Relaxed crystal structures

LiTi18Ga6C6 (Cm), no spin, relaxed in r2SCAN:
{"group": "Cm", "cell": {"a": 10.853, "b": 9.44, "c": 8.457, "beta": 90.76}, "sites": [["Li", "2a", 0.1771, 0, 0.1325], ["Ti", "2a", 0.0079, 0, 0.2663], ["Ti", "2a", 0.9643, 0, 0.7541], ["Ti", "2a", 0.3829, 0, 0.0372], ["Ti", "2a", 0.6231, 0, 0.5404], ["Ti", "2a", 0.37, 0, 0.4521], ["Ti", "2a", 0.6289, 0, 0.9575], ["Ga", "2a", 0.7482, 0, 0.2502], ["Ga", "2a", 0.2512, 0, 0.7502], ["C", "2a", 0.0093, 0, 0.0055], ["C", "2a", 0.0001, 0, 0.5108], ["Ti", "4b", 0.0362, 0.335, 0.2512], ["Ti", "4b", 0.959, 0.3362, 0.7479], ["Ti", "4b", 0.3754, 0.3345, 0.0342], ["Ti", "4b", 0.6262, 0.3319, 0.5397], ["Ti", "4b", 0.3715, 0.3339, 0.4689], ["Ti", "4b", 0.626, 0.3238, 0.9468], ["Ga", "4b", 0.7545, 0.31, 0.254], ["Ga", "4b", 0.2529, 0.3374, 0.7485], ["C", "4b", 0.0009, 0.3328, -0.0014], ["C", "4b", -0.0019, 0.3339, 0.5004]]}
